Relaxed crystal structures

In5Te6 (C2/m), relaxed in r2SCAN+rVV10:
{"group": "C2/m", "cell": {"a": 7.425, "b": 12.85, "c": 7.451, "beta": 109.83}, "sites": [["In", "2a", 0, 0, 0], ["In", "4g", 0, 0.3232, 0], ["In", "4h", 0, 0.1628, 0.5], ["Te", "4i", 0.2534, 0, 0.7567], ["Te", "8j", 0.2461, 0.3357, 0.746]]}

InSnTe2 (R-3m), relaxed in r2SCAN+rVV10:
{"group": "R-3m", "cell": {"a": 4.411, "c": 21.816}, "sites": [["In", "3a", 0, 0, 0], ["Sn", "3b", 0, 0, 0.5], ["Te", "6c", 0, 0, 0.251]]}

InZrTe2 (R-3m), relaxed in r2SCAN+rVV10:
{"group": "R-3m", "cell": {"a": 4.022, "c": 24.852}, "sites": [["In", "3a", 0, 0, 0], ["Zr", "3b", 0, 0, 0.5], ["Te", "6c", 0, 0, 0.2392]]}

BiInTe2 (Fd-3m), relaxed in r2SCAN+rVV10:
{"group": "Fd-3m", "origin": 2, "cell": {"a": 12.808}, "sites": [["In", "16c", 0, 0, 0], ["Bi", "16d", 0.5, 0.5, 0.5], ["Te", "32e", 0.2521, 0.2521, 0.2521]]}

MgSc7In8Te16 (C2/m), relaxed in r2SCAN+rVV10:
{"group": "C2/m", "cell": {"a": 14.601, "b": 16.867, "c": 9.156, "beta": 122.09}, "sites": [["Mg", "2a", 0, 0, 0], ["Sc", "2b", 0, 0.5, 0], ["Sc", "4g", 0, 0.2505, 0], ["Sc", "8j", 0.2503, 0.1251, -0.0003], ["In", "2c", 0, 0, 0.5], ["In", "2d", 0, 0.5, 0.5], ["In", "4h", 0, 0.2483, 0.5], ["In", "8j", 0.2476, 0.1242, 0.4939], ["Te", "4i", 0.2395, 0, 0.2125], ["Te", "4i", 0.7381, 0, 0.2146], ["Te", "8j", 0.238, 0.2497, 0.2145], ["Te", "8j", 0.4884, 0.1244, 0.2138], ["Te", "8j", 0.9866, 0.1269, 0.2139]]}

MgSc4In5Te10 (C2/m), relaxed in r2SCAN+rVV10:
{"group": "C2/m", "cell": {"a": 7.316, "b": 21.138, "c": 9.096, "beta": 122.39}, "sites": [["Mg", "2a", 0, 0, 0], ["Sc", "4g", 0, 0.2001, 0], ["Sc", "4g", 0, 0.3999, 0], ["In", "2c", 0, 0, 0.5], ["In", "4h", 0, 0.1984, 0.5], ["In", "4h", 0, 0.4012, 0.5], ["Te", "4i", 0.4804, 0, 0.2151], ["Te", "8j", 0.4762, 0.1999, 0.2156], ["Te", "8j", 0.4759, 0.3986, 0.2156]]}

MgSc6In7Te14 (R-3), relaxed in r2SCAN+rVV10:
{"group": "R-3", "cell": {"a": 11.168, "c": 23.186}, "sites": [["In", "3a", 0, 0, 0], ["In", "18f", 0.2882, 0.8577, 0.0002], ["Mg", "3b", 0, 0, 0.5], ["Sc", "18f", 0.2859, 0.8578, 0.5003], ["Te", "6c", 0, 0, 0.2374], ["Te", "18f", 0.284, 0.8592, 0.238], ["Te", "18f", 0.7132, 0.142, 0.2385]]}

MgSc7In8Te16 (C2/m), relaxed in r2SCAN:
{"group": "C2/m", "cell": {"a": 14.713, "b": 16.998, "c": 9.223, "beta": 122.1}, "sites": [["Mg", "2a", 0, 0, 0], ["Sc", "2b", 0, 0.5, 0], ["Sc", "4g", 0, 0.2505, 0], ["Sc", "8j", 0.2501, 0.125, -0.0005], ["In", "2c", 0, 0, 0.5], ["In", "2d", 0, 0.5, 0.5], ["In", "4h", 0, 0.2481, 0.5], ["In", "8j", 0.2475, 0.1242, 0.4931], ["Te", "4i", 0.2388, 0, 0.2103], ["Te", "4i", 0.7373, 0, 0.2124], ["Te", "8j", 0.2372, 0.2497, 0.2121], ["Te", "8j", 0.4875, 0.1244, 0.2112], ["Te", "8j", 0.986, 0.1271, 0.212]]}

CdSc7In8Te16 (C2/m), relaxed in r2SCAN+rVV10:
{"group": "C2/m", "cell": {"a": 14.635, "b": 16.916, "c": 9.153, "beta": 122.21}, "sites": [["Cd", "2a", 0, 0, 0], ["Sc", "2b", 0, 0.5, 0], ["Sc", "4g", 0, 0.251, 0], ["Sc", "8j", 0.2508, 0.1254, -0.0007], ["In", "2c", 0, 0, 0.5], ["In", "2d", 0, 0.5, 0.5], ["In", "4h", 0, 0.2493, 0.5], ["In", "8j", 0.2474, 0.124, 0.4943], ["Te", "4i", 0.2428, 0, 0.215], ["Te", "4i", 0.7381, 0, 0.2144], ["Te", "8j", 0.2379, 0.2493, 0.2148], ["Te", "8j", 0.4888, 0.1241, 0.2139], ["Te", "8j", 0.9862, 0.1294, 0.2175]]}

CaSc7In8Te16 (C2/m), relaxed in r2SCAN:
{"group": "C2/m", "cell": {"a": 14.807, "b": 17.093, "c": 9.246, "beta": 122.24}, "sites": [["Ca", "2a", 0, 0, 0], ["Sc", "2b", 0, 0.5, 0], ["Sc", "4g", 0, 0.2513, 0], ["Sc", "8j", 0.2502, 0.1253, -0.0019], ["In", "2c", 0, 0, 0.5], ["In", "2d", 0, 0.5, 0.5], ["In", "4h", 0, 0.2538, 0.5], ["In", "8j", 0.2478, 0.1245, 0.4951], ["Te", "4i", 0.2475, 0, 0.215], ["Te", "4i", 0.7373, 0, 0.2123], ["Te", "8j", 0.2367, 0.2491, 0.2114], ["Te", "8j", 0.4872, 0.1236, 0.209], ["Te", "8j", 0.9849, 0.1331, 0.2198]]}

SrSc7In8Te16 (C2/m), relaxed in r2SCAN:
{"group": "C2/m", "cell": {"a": 14.898, "b": 17.181, "c": 9.264, "beta": 122.39}, "sites": [["Sr", "2a", 0, 0, 0], ["Sc", "2b", 0, 0.5, 0], ["Sc", "4g", 0, 0.2524, 0], ["Sc", "8j", 0.2509, 0.1258, -0.003], ["In", "2c", 0, 0, 0.5], ["In", "2d", 0, 0.5, 0.5], ["In", "4h", 0, 0.2574, 0.5], ["In", "8j", 0.2476, 0.1247, 0.4962], ["Te", "4i", 0.2534, 0, 0.2166], ["Te", "4i", 0.7371, 0, 0.2122], ["Te", "8j", 0.2362, 0.2486, 0.2111], ["Te", "8j", 0.4874, 0.1229, 0.208], ["Te", "8j", 0.9834, 0.1374, 0.224]]}

CaSc7In8HTe16 (Cm), no spin, relaxed in r2SCAN+rVV10:
{"group": "Cm", "cell": {"a": 14.728, "b": 16.94, "c": 9.356, "beta": 121.8}, "sites": [["Ca", "2a", 0.0004, 0, -0.0069], ["Sc", "2a", 0.489, 0, -0.0044], ["Sc", "4b", 0.0039, 0.2557, -0.006], ["Sc", "4b", 0.2502, 0.1257, 1.0008], ["Sc", "4b", 0.7472, 0.1269, -0.0018], ["In", "2a", 0.9616, 0, 0.3768], ["In", "2a", 0.5, 0, 0.4862], ["In", "4b", 0.0038, 0.256, 0.5114], ["In", "4b", 0.2525, 0.1237, 0.5039], ["In", "4b", 0.757, 0.1251, 0.5171], ["Te", "2a", 0.2466, 0, 0.2162], ["Te", "2a", 0.7533, 0, 0.7903], ["Te", "2a", 0.7354, 0, 0.2121], ["Te", "2a", 0.2608, 0, 0.7885], ["Te", "4b", 0.2375, 0.2499, 0.2131], ["Te", "4b", 0.7669, 0.249, 0.7944], ["Te", "4b", 0.4872, 0.1245, 0.2067], ["Te", "4b", 0.513, 0.1208, 0.7912], ["Te", "4b", 0.9856, 0.1334, 0.2219], ["Te", "4b", 0.0159, 0.1357, 0.784], ["H", "2a", 0.0212, 0, 0.5899]]}

CaSc7In8HTe16 (P1), no spin, relaxed in r2SCAN+rVV10:
{"group": "P1", "cell": {"a": 11.167, "b": 11.177, "c": 9.138, "alpha": 110.44, "beta": 110.47, "gamma": 98.17}, "sites": [["Ca", "1a", -0.003, -0.0041, -0.0068], ["Sc", "1a", 0.5322, 0.4971, 0.0035], ["Sc", "1a", 0.7464, 0.2842, 0.0042], ["Sc", "1a", 0.2485, 0.746, -0.0056], ["Sc", "1a", 0.1286, 0.3754, 0.9974], ["Sc", "1a", 0.3754, 0.1248, 0.9999], ["Sc", "1a", 0.8509, 0.6006, 0.0018], ["Sc", "1a", 0.6237, 0.8787, 0.0003], ["In", "1a", 0.007, 0.0099, 0.4996], ["In", "1a", 0.4894, 0.5058, 0.4909], ["In", "1a", 0.7524, 0.2441, 0.4918], ["In", "1a", 0.2658, 0.7524, 0.5], ["In", "1a", 0.1243, 0.3729, 0.5041], ["In", "1a", 0.358, 0.1098, 0.481], ["In", "1a", 0.8777, 0.6294, 0.507], ["In", "1a", 0.6268, 0.8777, 0.512], ["Te", "1a", 0.2459, 0.2465, 0.2191], ["Te", "1a", 0.747, 0.7469, 0.7814], ["Te", "1a", 0.7426, 0.7548, 0.2274], ["Te", "1a", 0.2733, 0.2674, 0.7921], ["Te", "1a", 1.0051, 0.4914, 0.2271], ["Te", "1a", 0.4858, 0.988, 0.2167], ["Te", "1a", 0.006, 0.5095, 0.7843], ["Te", "1a", 0.5186, 0.0236, 0.7935], ["Te", "1a", 0.3721, 0.6083, 0.2007], ["Te", "1a", 0.6103, 0.3632, 0.23], ["Te", "1a", 0.6147, 0.3678, 0.7262], ["Te", "1a", 0.3921, 0.6329, 0.7904], ["Te", "1a", 0.8507, 0.1258, 0.2117], ["Te", "1a", 0.1078, 0.8409, 0.208], ["Te", "1a", 0.1473, 0.8803, 0.7718], ["Te", "1a", 0.8804, 0.1511, 0.7796], ["H", "1a", 0.7292, 0.4794, 0.0601]]}

CaSc7In8Te16 (C2/m), relaxed in r2SCAN+rVV10:
{"group": "C2/m", "cell": {"a": 14.77, "b": 16.957, "c": 9.165, "beta": 122.94}, "sites": [["In", "2a", 0, 0, 0], ["Sc", "2b", 0, 0.5, 0], ["Sc", "4g", 0, 0.2499, 0], ["Sc", "8j", 0.25, 0.126, -0.0038], ["Ca", "2c", 0, 0, 0.5], ["In", "2d", 0, 0.5, 0.5], ["In", "4h", 0, 0.2554, 0.5], ["In", "8j", 0.2515, 0.1253, 0.4944], ["Te", "4i", 0.2469, 0, 0.2163], ["Te", "4i", 0.7425, 0, 0.2237], ["Te", "8j", 0.2368, 0.2481, 0.2122], ["Te", "8j", 0.4873, 0.1237, 0.2082], ["Te", "8j", 0.988, 0.1304, 0.2308]]}

CaSc7In8Te16 (P-1), relaxed in r2SCAN+rVV10:
{"group": "P-1", "cell": {"a": 11.223, "b": 11.226, "c": 9.179, "alpha": 58.35, "beta": 100.1, "gamma": 98.25}, "sites": [["Ca", "1a", 0, 0, 0], ["Sc", "1e", 0.5, 0.5, 0], ["Sc", "2i", 0.2495, 0.7473, 0.0016], ["Sc", "2i", 0.126, 0.3759, -0.0003], ["Sc", "2i", 0.3765, 0.1256, -0.0004], ["In", "1b", 0, 0, 0.5], ["In", "1h", 0.5, 0.5, 0.5], ["In", "2i", 0.248, 0.752, 0.4959], ["In", "2i", 0.1254, 0.3695, 0.5031], ["In", "2i", 0.3808, 0.1255, 0.5012], ["Te", "2i", 0.1957, 0.0843, 0.2212], ["Te", "2i", 0.6843, 0.5775, 0.2143], ["Te", "2i", 0.935, 0.3271, 0.2126], ["Te", "2i", 0.4318, 0.8269, 0.2124], ["Te", "2i", 0.3116, 0.4513, 0.2147], ["Te", "2i", 0.5614, 0.2052, 0.2109], ["Te", "2i", 0.7966, 0.9542, 0.2187], ["Te", "2i", 0.0608, 0.6867, 0.2222]]}
